Relaxed structures from a DFT study of Mn on In's site at the coherent twin boundary on (111) in InAs (F-43m)

They can include metastable forms and reference structures, such as a clean host or a free molecule. Learned potentials proposed many of the starting structures, and made any amorphous part.

A guest at one site (As120In119Mn, charge -1, net moment 5 μB), relaxed in r2SCAN:
240
Lattice="12.9594 -7.4821 0 0 14.9643 0 0 0 35.287" pbc="T T T"
In 6.481 -3.74 -0.001
In 10.801 -3.741 -0.002
In 0.001 0 -0.001
In 4.321 0 -0.001
In 8.641 0 -0.002
In 2.161 3.742 -0.001
In 6.481 3.741 -0.001
In 10.801 3.742 -0.001
In 0.001 7.483 -0.001
In 4.321 7.483 -0.002
In 8.641 7.482 -0.001
In 2.161 11.224 0
As 6.481 -3.74 2.642
As 10.8 -3.74 2.642
As 0 0.001 2.642
As 4.319 0.001 2.643
As 8.64 0.001 2.641
As 2.16 3.742 2.642
As 6.479 3.742 2.643
As 10.8 3.742 2.643
As 0 7.484 2.642
As 4.32 7.483 2.642
As 8.641 7.482 2.642
As 2.16 11.225 2.643
In 8.641 -4.988 3.53
In 2.16 -1.246 3.532
In 6.48 -1.246 3.529
In 10.8 -1.246 3.529
In 0.001 2.494 3.531
In 4.319 2.495 3.53
In 8.64 2.495 3.529
In 2.161 6.236 3.529
In 6.48 6.236 3.529
In 10.801 6.236 3.532
In 0.001 9.978 3.53
In 4.321 9.977 3.529
As 8.642 -4.988 6.17
As 2.158 -1.245 6.171
As 6.479 -1.246 6.169
As 10.8 -1.246 6.169
As 0 2.493 6.171
As 4.317 2.494 6.17
As 8.639 2.495 6.169
As 2.159 6.237 6.169
As 6.48 6.236 6.169
As 10.801 6.237 6.171
As 0 9.98 6.17
As 4.32 9.978 6.169
In 10.801 -6.235 7.074
In 4.318 -2.492 7.064
In 8.64 -2.494 7.062
In 2.158 1.248 7.074
In 6.479 1.249 7.063
In 10.8 1.249 7.062
In 0 4.988 7.063
In 4.32 4.989 7.062
In 8.641 4.99 7.064
In 2.159 8.731 7.063
In 6.481 8.731 7.062
In 0 12.473 7.074
As 10.809 -6.241 9.718
As 4.314 -2.491 9.711
As 8.641 -2.497 9.71
As 12.958 -2.498 9.71
As 2.149 1.241 9.719
As 6.475 1.246 9.711
As 10.799 1.252 9.711
As 4.315 4.985 9.711
As 8.642 4.991 9.711
As 2.157 8.734 9.711
As 6.482 8.728 9.711
As -0.001 12.483 9.719
In 8.649 -4.995 10.597
In 6.478 -1.252 10.592
In 2.162 -1.249 10.642
In 10.802 -1.244 10.591
In -0.001 2.499 10.641
In 4.307 2.488 10.598
In 8.634 2.497 10.592
In 12.958 2.508 10.598
In 2.154 6.238 10.592
In 6.477 6.23 10.592
In 10.794 6.233 10.642
In 4.322 9.978 10.592
As 8.651 -4.996 13.237
As 6.476 -1.247 13.233
As 10.8 -1.25 13.232
As 4.306 2.486 13.238
As 8.641 2.497 13.233
As 12.958 2.509 13.238
As 2.157 6.232 13.233
As 6.481 6.235 13.233
As 4.316 9.978 13.233
As 2.075 -1.198 13.265
As -0.001 2.396 13.264
As 10.883 6.284 13.265
In 10.843 -3.761 14.084
In 6.489 -3.748 14.098
Mn -0.001 0 14.106
In 4.28 -0.029 14.085
In 8.639 0 14.102
In 12.958 0.012 14.097
In 2.114 3.721 14.085
In 6.468 3.735 14.098
In 10.792 3.79 14.086
In 4.318 7.482 14.103
In 8.677 7.453 14.085
In 2.164 11.271 14.086
As 0 -0.001 16.649
As 10.8 -3.754 16.741
As 4.308 0.003 16.742
As 2.157 3.728 16.741
As 6.48 3.741 16.749
As 10.808 3.748 16.742
As -0.001 7.48 16.748
As 8.65 7.485 16.742
As 2.15 11.23 16.743
As 6.478 11.223 16.748
As 8.639 -0.001 16.751
As 4.319 7.481 16.751
In 8.647 -2.502 17.616
In 12.958 -2.504 17.614
In 2.116 1.221 17.611
In 6.469 1.242 17.616
In 10.8 1.257 17.616
In 4.31 4.98 17.617
In 8.646 4.992 17.615
In 2.156 8.738 17.616
In 6.488 8.724 17.616
In 10.842 8.703 17.61
In -0.001 12.519 17.612
In 4.311 12.473 17.615
As 10.799 -6.236 20.267
As 8.639 -2.496 20.269
As 2.16 1.246 20.268
As 6.479 1.246 20.27
As 10.8 1.246 20.27
As -0.001 4.984 20.269
As 4.319 4.986 20.27
As 8.642 4.989 20.27
As 2.159 8.728 20.27
As 6.479 8.728 20.27
As 0 12.469 20.269
As 4.317 12.47 20.27
In 6.478 -1.249 21.146
In 10.8 -1.25 21.146
In -0.001 2.488 21.148
In 4.317 2.491 21.147
In 8.639 2.494 21.146
In 2.158 6.233 21.146
In 6.48 6.233 21.146
In 10.803 6.237 21.148
In -0.001 9.978 21.147
In 4.318 9.976 21.147
In 8.641 9.973 21.146
In 2.156 13.718 21.149
As 8.639 -4.989 23.798
As 2.16 -1.248 23.8
As 6.48 -1.248 23.798
As 10.799 -1.248 23.797
As 0 2.493 23.799
As 4.32 2.493 23.799
As 8.64 2.493 23.798
As 2.16 6.234 23.798
As 6.48 6.234 23.798
As 10.799 6.234 23.8
As 0 9.975 23.799
As 4.32 9.975 23.798
In 10.799 -3.743 24.683
In 0 -0.001 24.685
In 4.32 -0.001 24.684
In 8.639 -0.001 24.683
In 2.16 3.739 24.684
In 6.48 3.74 24.684
In 10.799 3.74 24.684
In -0.001 7.48 24.683
In 4.319 7.48 24.683
In 8.639 7.481 24.684
In 2.159 11.222 24.684
In 6.479 11.222 24.683
As 6.48 -3.741 27.342
As 10.8 -3.741 27.342
As 0.001 -0.001 27.344
As 4.321 0 27.343
As 8.64 -0.001 27.342
As 2.161 3.741 27.343
As 6.481 3.741 27.343
As 10.8 3.74 27.343
As 0.001 7.481 27.342
As 4.321 7.482 27.342
As 8.64 7.481 27.343
As 2.161 11.222 27.343
In 8.641 -4.988 28.223
In 2.161 -1.248 28.224
In 6.481 -1.247 28.224
In 10.8 -1.247 28.224
In 0.001 2.494 28.224
In 4.321 2.494 28.224
In 8.641 2.493 28.224
In 2.161 6.235 28.224
In 6.481 6.235 28.224
In 10.8 6.235 28.224
In 0.001 9.975 28.224
In 4.321 9.976 28.224
As 8.64 -4.988 30.87
As 2.161 -1.247 30.871
As 6.48 -1.247 30.871
As 10.8 -1.247 30.87
As 0.001 2.494 30.87
As 4.32 2.494 30.87
As 8.64 2.493 30.871
As 2.161 6.235 30.871
As 6.48 6.235 30.871
As 10.8 6.235 30.871
As 0.001 9.976 30.87
As 4.321 9.976 30.871
In 10.801 -6.235 31.754
In 4.321 -2.494 31.754
In 8.641 -2.494 31.754
In 2.161 1.247 31.754
In 6.48 1.247 31.755
In 10.801 1.247 31.754
In 0.001 4.988 31.754
In 4.321 4.988 31.755
In 8.641 4.988 31.754
In 2.161 8.729 31.755
In 6.481 8.729 31.755
In 0.001 12.47 31.755
As 10.8 -6.235 34.399
As 4.321 -2.494 34.4
As 8.641 -2.494 34.399
As 2.161 1.247 34.4
As 6.48 1.247 34.4
As 10.8 1.247 34.4
As 0.001 4.989 34.399
As 4.321 4.988 34.4
As 8.64 4.988 34.4
As 2.161 8.73 34.4
As 6.481 8.73 34.4
As 0.001 12.47 34.4

A guest at one site (As120In119Mn, charge -1, net moment 5 μB), relaxed in r2SCAN:
240
Lattice="12.9594 -7.4821 0 0 14.9643 0 0 0 35.287" pbc="T T T"
In 6.479 -3.74 0.004
In 10.801 -3.741 0.007
In 0.003 0.001 0.017
In 4.318 0.001 0.017
In 8.639 0.001 0.004
In 2.16 3.738 0.016
In 6.48 3.74 0.007
In 10.802 3.742 0.004
In 0.001 7.48 0.005
In 4.32 7.48 0.004
In 8.642 7.483 0.005
In 2.161 11.224 0.007
As 6.477 -3.738 2.644
As 10.805 -3.744 2.645
As 8.636 0.001 2.644
As 6.475 3.738 2.645
As 10.803 3.744 2.644
As 0.002 7.478 2.645
As 4.319 7.478 2.644
As 8.644 7.483 2.645
As 2.161 11.229 2.645
As 0.011 0.006 2.653
As 4.31 0.006 2.653
As 2.16 3.729 2.653
In 8.64 -4.983 3.525
In 6.469 -1.24 3.531
In 10.796 -1.249 3.525
In 8.641 2.499 3.525
In 2.161 6.222 3.531
In 6.485 6.234 3.525
In 10.812 6.242 3.532
In 0.004 9.974 3.525
In 4.317 9.973 3.526
In 12.957 -4.986 3.577
In 4.324 2.497 3.576
In 2.16 13.714 3.576
As 8.643 -4.989 6.166
As 6.468 -1.24 6.171
As 10.803 -1.248 6.166
As 2.16 -1.146 6.199
As 0.087 2.444 6.199
As 4.234 2.445 6.198
As 8.637 2.493 6.167
As 2.16 6.222 6.171
As 6.477 6.233 6.167
As 10.812 6.242 6.172
As 0.001 9.98 6.166
As 4.32 9.981 6.167
In 10.84 -6.206 7.024
In 8.632 -2.488 7.036
In 12.956 -2.542 7.024
In 10.8 1.248 7.043
In 6.44 1.276 7.024
In 4.325 4.94 7.024
In 8.649 4.994 7.036
In 2.161 8.72 7.036
In 6.48 8.73 7.043
In 0.046 12.491 7.025
In 4.276 12.492 7.023
Mn 2.161 1.248 7.058
As 2.16 1.248 9.605
As 10.811 -6.227 9.69
As 4.307 -2.488 9.689
As 8.637 -2.492 9.696
As 10.8 1.247 9.7
As 6.468 1.255 9.69
As -0.001 4.975 9.69
As 4.321 4.975 9.69
As 8.642 4.99 9.695
As 2.16 8.727 9.695
As 6.48 8.73 9.7
As 0.013 12.477 9.69
In 8.649 -4.991 10.565
In 10.806 -1.254 10.565
In 2.16 -1.199 10.565
In 6.47 -1.242 10.556
In 0.041 2.47 10.565
In 4.278 2.47 10.565
In 8.63 2.491 10.565
In 2.16 6.225 10.556
In 6.472 6.228 10.565
In 10.808 6.241 10.556
In 0.002 9.986 10.565
In 4.317 9.986 10.565
As 8.64 -4.986 13.217
As 2.16 -1.247 13.22
As 6.476 -1.244 13.211
As 10.799 -1.247 13.217
As 0 2.495 13.22
As 4.32 2.495 13.22
As 8.64 2.496 13.217
As 2.16 6.231 13.211
As 6.481 6.235 13.217
As 10.804 6.238 13.212
As 0.001 9.976 13.217
As 4.319 9.976 13.217
In 6.478 -3.738 14.091
In 10.801 -3.742 14.095
In 0.003 0.002 14.098
In 4.317 0.002 14.098
In 8.637 0 14.091
In 2.16 3.738 14.098
In 6.478 3.74 14.095
In 10.801 3.744 14.092
In 0.002 7.48 14.091
In 4.318 7.48 14.091
In 8.643 7.482 14.092
In 2.16 11.226 14.095
As 6.479 -3.74 16.744
As 10.799 -3.74 16.747
As 0 0 16.75
As 4.321 0 16.75
As 8.639 0 16.744
As 2.16 3.742 16.75
As 6.481 3.742 16.747
As 10.8 3.742 16.744
As 0 7.481 16.744
As 4.32 7.481 16.744
As 8.641 7.483 16.744
As 2.16 11.222 16.747
In 10.799 -6.235 17.627
In 4.319 -2.495 17.627
In 8.638 -2.493 17.626
In 2.16 1.247 17.628
In 6.48 1.247 17.627
In 10.799 1.247 17.623
In -0.001 4.988 17.627
In 4.321 4.988 17.627
In 8.641 4.989 17.626
In 2.16 8.728 17.626
In 6.48 8.729 17.623
In 0 12.47 17.627
As 10.799 -6.235 20.277
As 4.32 -2.495 20.277
As 8.639 -2.494 20.276
As 2.16 1.247 20.278
As 6.48 1.247 20.277
As 10.8 1.247 20.274
As -0.001 4.988 20.277
As 4.32 4.988 20.277
As 8.641 4.988 20.276
As 2.16 8.728 20.276
As 6.48 8.729 20.274
As 0 12.469 20.277
In 8.638 -4.988 21.158
In 2.16 -1.248 21.159
In 6.479 -1.247 21.158
In 10.798 -1.247 21.157
In -0.001 2.494 21.159
In 4.32 2.494 21.159
In 8.64 2.494 21.157
In 2.16 6.234 21.159
In 6.48 6.235 21.158
In 10.8 6.235 21.159
In 0 9.975 21.157
In 4.319 9.975 21.157
As 8.639 -4.988 23.804
As 2.16 -1.248 23.805
As 6.479 -1.247 23.805
As 10.799 -1.247 23.804
As 0 2.494 23.805
As 4.32 2.494 23.805
As 8.64 2.494 23.804
As 2.16 6.234 23.805
As 6.48 6.235 23.804
As 10.8 6.235 23.805
As 0 9.975 23.804
As 4.32 9.975 23.804
In 6.479 -3.742 24.694
In 10.799 -3.741 24.694
In 0 0 24.695
In 4.319 -0.001 24.694
In 8.639 0 24.694
In 2.16 3.74 24.694
In 6.48 3.741 24.694
In 10.799 3.74 24.694
In -0.001 7.481 24.694
In 4.32 7.481 24.694
In 8.639 7.482 24.694
In 2.159 11.222 24.694
As 6.48 -3.742 27.348
As 10.8 -3.741 27.348
As 0 0 27.349
As 4.32 0 27.348
As 8.64 0 27.348
As 2.16 3.74 27.348
As 6.48 3.741 27.348
As 10.8 3.741 27.348
As 0 7.482 27.348
As 4.32 7.482 27.348
As 8.64 7.482 27.348
As 2.16 11.223 27.348
In 8.64 -4.988 28.234
In 2.16 -1.247 28.234
In 6.48 -1.247 28.233
In 10.8 -1.247 28.234
In 0 2.494 28.234
In 4.32 2.494 28.234
In 8.64 2.494 28.234
In 2.16 6.235 28.233
In 6.48 6.235 28.234
In 10.8 6.235 28.234
In 0.001 9.976 28.234
In 4.32 9.976 28.234
As 8.64 -4.989 30.876
As 2.16 -1.247 30.876
As 6.48 -1.247 30.875
As 10.8 -1.248 30.876
As 0 2.493 30.876
As 4.319 2.493 30.876
As 8.639 2.493 30.876
As 2.16 6.234 30.875
As 6.479 6.234 30.876
As 10.8 6.235 30.876
As 0 9.976 30.876
As 4.32 9.976 30.876
In 10.801 -6.236 31.765
In 4.32 -2.494 31.764
In 8.64 -2.494 31.763
In 2.16 1.247 31.766
In 6.479 1.246 31.764
In 10.8 1.247 31.762
In 0.001 4.987 31.764
In 4.32 4.987 31.764
In 8.64 4.988 31.763
In 2.16 8.729 31.763
In 6.48 8.729 31.763
In 0.001 12.471 31.765
As 10.802 -6.236 34.405
As 4.319 -2.492 34.405
As 8.64 -2.494 34.404
As 2.16 1.247 34.406
As 6.477 1.246 34.405
As 10.8 1.247 34.404
As 0.002 4.986 34.405
As 4.318 4.986 34.405
As 8.64 4.988 34.404
As 2.16 8.729 34.404
As 6.48 8.729 34.404
As 0.001 12.473 34.405

A guest at one site (As120In119Mn, charge -1, net moment 5 μB), relaxed in r2SCAN:
240
Lattice="12.9594 -7.4821 0 0 14.9643 0 0 0 35.287" pbc="T T T"
In 6.48 -3.741 0.003
In 10.8 -3.741 0.002
In 0.001 0 0.004
In 4.32 0 0.005
In 8.64 0 0.003
In 2.161 3.741 0.005
In 6.479 3.741 0.005
In 10.799 3.741 0.003
In 0.001 7.482 0.002
In 4.32 7.482 0.003
In 8.64 7.482 0.003
In 2.161 11.223 0.003
As 6.479 -3.738 2.644
As 10.801 -3.741 2.644
As 0.001 0.002 2.645
As 4.319 0.004 2.646
As 8.638 0.001 2.644
As 2.163 3.74 2.645
As 6.476 3.74 2.645
As 10.797 3.741 2.644
As 0.001 7.482 2.644
As 4.32 7.482 2.644
As 8.638 7.482 2.644
As 2.16 11.226 2.644
In 8.64 -4.987 3.529
In 2.162 -1.244 3.536
In 6.478 -1.244 3.535
In 10.799 -1.246 3.53
In 0.003 2.496 3.535
In 8.636 2.496 3.535
In 2.161 6.234 3.535
In 6.479 6.233 3.535
In 10.8 6.236 3.531
In 0 9.977 3.529
In 4.32 9.977 3.53
In 4.32 2.495 3.552
As 8.639 -4.986 6.168
As 2.161 -1.238 6.173
As 6.477 -1.238 6.173
As 10.8 -1.246 6.169
As 0.007 2.494 6.173
As 4.319 2.496 6.182
As 8.632 2.494 6.172
As 2.165 6.232 6.172
As 6.474 6.232 6.172
As 10.798 6.237 6.17
As -0.001 9.978 6.168
As 4.319 9.979 6.169
In 10.803 -6.23 7.057
In 4.32 -2.49 7.065
In 8.636 -2.49 7.056
In 2.161 1.249 7.106
In 6.479 1.25 7.105
In 10.796 1.251 7.057
In 0.002 4.989 7.064
In 4.32 4.99 7.104
In 8.638 4.989 7.064
In 2.16 8.727 7.057
In 6.48 8.727 7.057
In 0.003 12.474 7.057
As 10.801 -6.233 9.708
As 4.318 -2.477 9.713
As 8.637 -2.491 9.707
As 10.797 1.249 9.707
As 2.241 1.296 9.738
As 6.398 1.296 9.737
As 4.319 4.895 9.736
As 0.013 4.982 9.713
As 8.626 4.982 9.713
As 2.16 8.728 9.707
As 6.478 8.729 9.707
As 0.001 12.474 9.708
In 8.638 -4.987 10.578
In 10.808 -1.252 10.571
In 2.151 -1.197 10.56
In 6.485 -1.197 10.56
In 0.037 2.465 10.56
Mn 4.319 2.495 10.577
In 8.601 2.466 10.559
In 2.204 6.218 10.56
In 6.433 6.218 10.56
In 10.788 6.231 10.573
In -0.001 9.977 10.578
In 4.318 9.99 10.572
As 4.32 2.495 13.121
As 8.639 -4.987 13.225
As 2.169 -1.238 13.216
As 6.47 -1.238 13.215
As 10.798 -1.246 13.221
As 0.011 2.499 13.215
As 8.628 2.499 13.215
As 2.162 6.223 13.215
As 6.477 6.223 13.215
As 10.801 6.237 13.222
As 0 9.977 13.225
As 4.319 9.975 13.222
In 6.477 -3.729 14.089
In 10.809 -3.744 14.089
In 0.007 0.005 14.089
In 8.632 0.005 14.088
In 4.319 0.051 14.085
In 2.203 3.716 14.084
In 6.436 3.716 14.084
In 10.789 3.738 14.089
In 0.008 7.475 14.088
In 4.319 7.474 14.088
In 8.63 7.476 14.089
In 2.161 11.234 14.09
As 6.479 -3.741 16.743
As 10.8 -3.741 16.743
As 0.003 0.001 16.744
As 4.32 0 16.742
As 8.637 0.001 16.743
As 2.16 3.741 16.741
As 6.481 3.741 16.741
As 10.8 3.742 16.743
As 0 7.481 16.742
As 4.32 7.479 16.743
As 8.64 7.482 16.743
As 2.161 11.223 16.743
In 10.8 -6.236 17.62
In 4.319 -2.491 17.621
In 8.639 -2.493 17.619
In 2.164 1.249 17.623
In 6.476 1.249 17.622
In 10.798 1.246 17.619
In 0.002 4.986 17.62
In 4.32 4.983 17.622
In 8.637 4.987 17.62
In 2.16 8.727 17.619
In 6.478 8.728 17.619
In 0 12.471 17.62
As 10.8 -6.236 20.272
As 8.64 -2.495 20.272
As 2.16 1.246 20.275
As 6.48 1.246 20.275
As 10.8 1.246 20.271
As 0 4.987 20.272
As 4.32 4.987 20.274
As 8.641 4.988 20.273
As 2.16 8.728 20.272
As 6.48 8.728 20.272
As 0.001 12.469 20.272
As 4.32 12.468 20.273
In 8.639 -4.989 21.152
In 2.16 -1.248 21.153
In 6.479 -1.248 21.153
In 10.799 -1.248 21.152
In 0 2.493 21.153
In 4.32 2.493 21.154
In 8.64 2.493 21.152
In 2.16 6.233 21.152
In 6.48 6.234 21.153
In 10.8 6.234 21.153
In 0 9.975 21.152
In 4.32 9.974 21.152
As 8.64 -4.99 23.801
As 6.48 -1.249 23.802
As 10.8 -1.249 23.801
As 0 2.493 23.802
As 4.32 2.492 23.803
As 8.641 2.493 23.801
As 2.16 6.234 23.801
As 6.48 6.234 23.802
As 10.8 6.234 23.802
As 0 9.974 23.801
As 4.32 9.974 23.801
As 2.16 13.715 23.802
In 10.799 -3.743 24.688
In 0 -0.002 24.69
In 4.32 -0.002 24.689
In 8.64 -0.002 24.689
In 2.16 3.739 24.689
In 6.48 3.739 24.689
In 10.8 3.739 24.689
In 0 7.48 24.688
In 4.32 7.48 24.689
In 8.64 7.48 24.689
In 2.16 11.221 24.689
In 6.48 11.221 24.689
As 6.481 -3.743 27.345
As 10.8 -3.743 27.345
As 0.001 -0.002 27.346
As 4.32 -0.002 27.346
As 8.64 -0.002 27.345
As 2.16 3.74 27.346
As 6.48 3.739 27.346
As 10.8 3.739 27.345
As 0.001 7.481 27.345
As 4.321 7.481 27.345
As 8.64 7.481 27.345
As 2.161 11.222 27.345
In 8.641 -4.99 28.229
In 2.161 -1.249 28.229
In 6.481 -1.249 28.229
In 10.801 -1.248 28.228
In 0.001 2.493 28.229
In 4.321 2.493 28.229
In 8.641 2.493 28.229
In 2.161 6.234 28.228
In 6.481 6.234 28.229
In 10.8 6.234 28.229
In 0.001 9.975 28.229
In 4.321 9.975 28.229
As 8.64 -4.989 30.873
As 2.16 -1.248 30.874
As 6.48 -1.248 30.873
As 10.8 -1.248 30.873
As 0 2.493 30.873
As 4.32 2.493 30.874
As 8.64 2.493 30.873
As 2.16 6.234 30.873
As 6.48 6.234 30.873
As 10.8 6.234 30.873
As 0 9.975 30.874
As 4.32 9.975 30.873
In 10.801 -6.236 31.759
In 4.321 -2.495 31.76
In 8.641 -2.495 31.758
In 2.16 1.246 31.76
In 6.48 1.246 31.759
In 10.8 1.246 31.758
In 0.001 4.987 31.759
In 4.32 4.987 31.759
In 8.64 4.987 31.759
In 2.161 8.728 31.759
In 6.48 8.728 31.759
In 0.001 12.469 31.759
As 10.8 -6.236 34.402
As 4.32 -2.494 34.403
As 8.64 -2.494 34.402
As 2.16 1.247 34.403
As 6.479 1.247 34.402
As 10.799 1.247 34.402
As 0.001 4.988 34.402
As 4.32 4.988 34.402
As 8.639 4.987 34.402
As 2.16 8.729 34.402
As 6.48 8.729 34.402
As 0 12.47 34.403

A guest at one site (As120In119Mn, charge -1, net moment 5 μB), relaxed in r2SCAN:
240
Lattice="12.9594 -7.4821 0 0 14.9643 0 0 0 35.287" pbc="T T T"
In 10.799 -3.736 0
In 0.011 0.007 0.005
In 4.32 -0.003 0.049
In 8.629 0.007 0.005
In 12.955 -0.002 0
In 2.157 3.743 0.049
In 6.483 3.744 0.049
In 10.8 3.746 0
In 4.32 7.47 0.005
In 8.644 7.48 0
In 2.164 11.221 0
In 6.476 11.221 0
As 6.479 -3.737 2.642
As 10.803 -3.741 2.642
As 0.013 0.008 2.646
As 8.627 0.008 2.646
As 10.797 3.741 2.642
As 0.003 7.48 2.642
As 4.32 7.467 2.646
As 8.638 7.48 2.642
As 2.162 11.227 2.642
As 4.32 0.098 2.673
As 2.245 3.692 2.673
As 6.395 3.692 2.673
In 8.64 -4.987 3.511
In 2.205 -1.226 3.494
In 6.436 -1.226 3.494
In 10.79 -1.24 3.506
In 0.041 2.523 3.494
Mn 4.321 2.494 3.517
In 8.601 2.524 3.494
In 2.156 6.187 3.494
In 6.486 6.187 3.494
In 10.81 6.242 3.506
In 0.001 9.977 3.511
In 4.321 9.965 3.506
As 2.163 -1.234 6.149
As 6.478 -1.234 6.149
As 0.012 2.49 6.149
As 4.321 2.495 6.058
As 8.629 2.49 6.149
As 2.17 6.228 6.149
As 6.471 6.228 6.15
As 8.641 -4.987 6.159
As 10.801 -1.247 6.156
As 10.799 6.235 6.156
As 0.001 9.977 6.159
As 4.321 9.978 6.156
In 10.811 -6.23 7.029
In 4.321 -2.485 7.027
In 8.632 -2.486 7.029
In 2.204 1.273 7.025
In 6.438 1.273 7.025
In 10.791 1.252 7.029
In 4.321 4.939 7.025
In 0.009 4.985 7.027
In 8.634 4.985 7.027
In 2.163 8.719 7.029
In 6.479 8.719 7.029
In 0.01 12.478 7.029
As 10.802 -6.234 9.692
As 4.32 -2.494 9.691
As 8.638 -2.493 9.692
As 2.162 1.248 9.691
As 6.479 1.248 9.691
As 10.798 1.248 9.692
As 0 4.988 9.691
As 4.32 4.986 9.691
As 8.641 4.988 9.691
As 2.16 8.727 9.692
As 6.48 8.727 9.692
As 0.002 12.471 9.692
In 8.64 -4.988 10.567
In 2.162 -1.244 10.568
In 6.478 -1.244 10.568
In 10.8 -1.247 10.567
In 0.004 2.494 10.568
In 4.32 2.494 10.572
In 8.636 2.494 10.568
In 2.162 6.232 10.568
In 6.478 6.232 10.568
In 10.8 6.235 10.567
In 0 9.976 10.567
In 4.32 9.976 10.567
As 8.64 -4.988 13.218
As 2.161 -1.247 13.22
As 6.48 -1.247 13.22
As 10.8 -1.247 13.219
As 0.001 2.495 13.22
As 4.321 2.494 13.223
As 8.64 2.495 13.22
As 2.16 6.235 13.22
As 6.481 6.235 13.22
As 10.801 6.235 13.219
As 0.001 9.976 13.218
As 4.321 9.976 13.219
In 6.48 -3.741 14.099
In 10.8 -3.741 14.099
In 0.001 0 14.099
In 4.32 0 14.101
In 8.639 0 14.099
In 2.161 3.741 14.101
In 6.48 3.741 14.101
In 10.8 3.741 14.099
In 0 7.482 14.099
In 4.32 7.481 14.099
In 8.64 7.482 14.099
In 2.16 11.223 14.099
As 6.48 -3.742 16.749
As 10.8 -3.741 16.749
As 0 0 16.749
As 8.64 0 16.749
As 10.8 3.741 16.749
As 0 7.482 16.749
As 4.32 7.482 16.749
As 8.64 7.482 16.749
As 2.16 11.223 16.749
As 4.32 -0.001 16.751
As 2.16 3.741 16.751
As 6.48 3.741 16.751
In 10.8 -6.235 17.631
In 4.32 -2.495 17.631
In 8.639 -2.494 17.631
In 2.16 1.247 17.632
In 6.48 1.246 17.632
In 10.799 1.247 17.631
In -0.001 4.988 17.631
In 4.32 4.988 17.632
In 8.64 4.988 17.631
In 2.16 8.728 17.631
In 6.48 8.728 17.631
In 0 12.47 17.631
As 10.799 -6.235 20.279
As 4.32 -2.495 20.279
As 8.639 -2.494 20.279
As 2.16 1.247 20.279
As 6.48 1.246 20.279
As 10.799 1.247 20.279
As 0 4.988 20.279
As 4.32 4.988 20.279
As 8.64 4.988 20.279
As 2.16 8.729 20.279
As 6.48 8.729 20.279
As 0 12.47 20.279
In 8.639 -4.989 21.163
In 2.16 -1.248 21.163
In 6.479 -1.248 21.163
In 10.799 -1.248 21.163
In -0.001 2.494 21.163
In 4.319 2.493 21.163
In 8.639 2.494 21.163
In 2.159 6.234 21.163
In 6.479 6.234 21.163
In 10.799 6.235 21.163
In 0 9.976 21.163
In 4.319 9.975 21.163
As 8.639 -4.989 23.807
As 2.16 -1.248 23.807
As 6.479 -1.248 23.807
As 10.799 -1.248 23.807
As 0 2.494 23.807
As 4.32 2.493 23.807
As 8.639 2.494 23.807
As 2.159 6.235 23.807
As 6.48 6.235 23.807
As 10.799 6.235 23.807
As 0 9.976 23.807
As 4.32 9.976 23.807
In 6.479 -3.742 24.699
In 10.799 -3.742 24.699
In -0.001 -0.001 24.698
In 4.319 -0.001 24.699
In 8.639 -0.001 24.698
In 2.159 3.74 24.699
In 6.479 3.74 24.699
In 10.799 3.74 24.699
In -0.001 7.481 24.699
In 4.319 7.481 24.699
In 8.639 7.481 24.699
In 2.159 11.223 24.699
As 6.479 -3.741 27.351
As 10.8 -3.741 27.351
As 0 0 27.35
As 4.32 0 27.351
As 8.639 0 27.35
As 2.16 3.741 27.351
As 6.479 3.741 27.351
As 10.799 3.741 27.351
As 0 7.482 27.351
As 4.32 7.482 27.35
As 8.639 7.482 27.351
As 2.16 11.224 27.351
In 8.64 -4.988 28.238
In 2.16 -1.246 28.239
In 6.479 -1.246 28.239
In 10.799 -1.247 28.238
In 0.001 2.494 28.239
In 4.32 2.494 28.24
In 8.639 2.494 28.239
In 2.16 6.235 28.239
In 6.479 6.235 28.239
In 10.8 6.236 28.238
In 0 9.976 28.238
In 4.32 9.976 28.238
As 8.639 -4.988 30.878
As 2.16 -1.244 30.879
As 6.479 -1.244 30.879
As 10.799 -1.247 30.878
As 0.002 2.493 30.879
As 4.319 2.494 30.879
As 8.637 2.493 30.879
As 2.161 6.233 30.879
As 6.478 6.233 30.879
As 10.799 6.235 30.878
As 0 9.976 30.878
As 4.319 9.976 30.878
In 10.801 -6.234 31.765
In 4.32 -2.493 31.767
In 8.638 -2.493 31.765
In 2.162 1.249 31.777
In 6.477 1.249 31.777
In 10.798 1.248 31.765
In 0.001 4.988 31.767
In 4.32 4.986 31.777
In 8.639 4.988 31.767
In 2.16 8.727 31.765
In 6.48 8.727 31.765
In 0.002 12.471 31.765
As 10.803 -6.233 34.405
As 4.32 -2.489 34.405
As 8.636 -2.491 34.405
As 10.795 1.249 34.405
As 2.17 1.253 34.413
As 6.469 1.253 34.413
As 0.004 4.986 34.405
As 4.32 4.976 34.413
As 8.635 4.986 34.405
As 2.161 8.725 34.405
As 6.479 8.725 34.405
As 0.003 12.473 34.405
